Relaxed point defects in Nb2FeB2 (P4/mbm)

Each is one defect in a periodic cell, named by the atoms that it adds and removes. Nearby atoms may have rearranged, and its site needn't be the most stable one. Unless it was free, the lattice is the bulk crystal's, which may come from another functional.

One interstitial O atom (B8Fe4Nb8O, net moment 0.6 μB), relaxed in r2SCAN with the lattice free:
21
Lattice="0 0 -6.6223 -5.9288 0 9.9334 0 5.9288 -9.9334" pbc="T T T"
Nb -1.922 4.835 -9.934
B -0.666 3.571 -8.316
B -3.578 5.275 -8.241
Nb -1.107 1.914 -6.623
Nb -1.881 4.877 -6.623
Fe -0.01 0.003 -5.206
Fe -2.975 2.967 -4.968
B -3.578 5.275 -5.005
B -0.666 3.571 -4.93
O -0.01 0.003 -3.312
Nb -1.064 1.874 -3.312
Nb -4.885 4.06 -3.312
B -5.283 2.363 -1.694
Fe -2.975 2.967 -1.657
B -2.371 0.659 -1.619
Fe -0.01 0.003 -1.418
Nb -4.068 1.057 -0.001
Nb -4.843 4.02 -0.001
B -2.371 0.659 1.617
B -5.283 2.363 1.692
Nb -4.027 1.099 3.31
